Relaxed crystal structures

Pd3Pb2S2 (C2/m), relaxed in r2SCAN:
{"group": "C2/m", "cell": {"a": 11.663, "b": 8.453, "c": 8.38, "beta": 134.14}, "sites": [["Pd", "4e", 0.25, 0.25, 0], ["Pd", "4g", 0, 0.2675, 0], ["Pd", "4i", 0.2699, 0, 0.2931], ["Pb", "4i", 0.0063, 0, 0.2621], ["Pb", "4i", 0.4993, 0, 0.247], ["S", "8j", 0.2758, 0.2745, 0.301]]}

Pd3Pb2S2 (Cmcm), relaxed in r2SCAN:
{"group": "Cmcm", "cell": {"a": 8.478, "b": 12.092, "c": 5.791}, "sites": [["Pd", "8e", 0.2653, 0, 0], ["Pd", "4c", 0, 0.1503, 0.25], ["Pb", "4c", 0, 0.8621, 0.25], ["Pb", "4c", 0, 0.3776, 0.25], ["S", "8g", 0.2735, 0.1507, 0.25]]}

Pd3Pb2S2 (C2/c), relaxed in r2SCAN:
{"group": "C2/c", "cell": {"a": 8.269, "b": 8.458, "c": 8.355, "beta": 92.96}, "sites": [["Pd", "4a", 0, 0, 0], ["Pd", "4d", 0.25, 0.25, 0.5], ["Pd", "4e", 0, 0.7193, 0.25], ["Pb", "8f", 0.2572, 0.9835, 0.2632], ["S", "8f", 0.9667, 0.7274, 0.97]]}

Pd3Pb2S2 (Cmcm), relaxed in r2SCAN:
{"group": "Cmcm", "cell": {"a": 8.343, "b": 12.15, "c": 5.801}, "sites": [["Pd", "8d", 0.25, 0.25, 0], ["Pd", "4c", 0, 0.3997, 0.25], ["Pb", "4c", 0, 0.12, 0.25], ["Pb", "4c", 0, 0.6283, 0.25], ["S", "8g", 0.2807, 0.3994, 0.25]]}

Pd3Pb2S2 (Pmna), relaxed in PBE:
{"group": "Pmna", "cell": {"a": 6.069, "b": 8.516, "c": 5.817}, "sites": [["Pd", "2a", 0, 0, 0], ["Pd", "4g", 0.25, 0.2678, 0.25], ["Pb", "2b", 0.5, 0, 0], ["Pb", "2c", 0.5, 0.5, 0], ["S", "4h", 0, 0.2736, 0.939]]}

Pd3Pb2S2 (Pmma), relaxed in PBE:
{"group": "Pmma", "cell": {"a": 5.808, "b": 8.503, "c": 6.175}, "sites": [["Pd", "4g", 0, 0.272, 0], ["Pd", "2e", 0.25, 0, 0.3024], ["Pb", "2e", 0.25, 0, 0.7612], ["Pb", "2f", 0.25, 0.5, 0.7256], ["S", "4k", 0.25, 0.2751, 0.2966]]}

Pd3Pb2S2 (Cmmm), relaxed in PBE:
{"group": "Cmmm", "cell": {"a": 8.211, "b": 8.425, "c": 4.488}, "sites": [["Pd", "2a", 0, 0, 0], ["Pd", "4h", 0.2109, 0, 0.5], ["Pb", "4j", 0, 0.274, 0.5], ["S", "4g", 0.2921, 0, 0]]}

Pd3Pb2S2 (Imma), relaxed in r2SCAN:
{"group": "Imma", "cell": {"a": 5.899, "b": 16.902, "c": 5.879}, "sites": [["Pd", "4e", 0, 0.25, 0.5594], ["Pd", "8g", 0.25, 0.1148, 0.25], ["Pb", "4e", 0, 0.25, 0.0248], ["Pb", "4a", 0, 0, 0], ["S", "8h", 0, 0.1119, 0.5615]]}

Pd3Pb2S2 (C222), relaxed in r2SCAN:
{"group": "C222", "cell": {"a": 8.244, "b": 8.431, "c": 8.42}, "sites": [["Pd", "4g", 0, 0.7203, 0], ["Pd", "4i", 0, 0, 0.2778], ["Pd", "4k", 0.25, 0.25, 0.2707], ["Pb", "4e", 0.2391, 0, 0], ["Pb", "4f", 0.2699, 0, 0.5], ["S", "8l", 0.9649, 0.7259, 0.7246]]}

Pd3Pb2S2 (C2/m), relaxed in r2SCAN:
{"group": "C2/m", "cell": {"a": 11.594, "b": 8.424, "c": 6.06, "beta": 89.23}, "sites": [["Pd", "4e", 0.25, 0.25, 0], ["Pd", "4g", 0, 0.2682, 0], ["Pd", "4i", 0.1266, 0, 0.3064], ["Pb", "4i", 0.1292, 0, 0.7638], ["Pb", "4i", 0.3752, 0, 0.2778], ["S", "8j", 0.1234, 0.2755, 0.2999]]}

Pd3Pb2S2 (Imma), relaxed in PBE:
{"group": "Imma", "cell": {"a": 5.944, "b": 17.169, "c": 5.97}, "sites": [["Pd", "4b", 0, 0, 0.5], ["Pd", "8g", 0.25, 0.1339, 0.25], ["Pb", "4e", 0, 0.25, 0.9895], ["Pb", "4a", 0, 0, 0], ["S", "8h", 0, 0.1361, 0.5531]]}
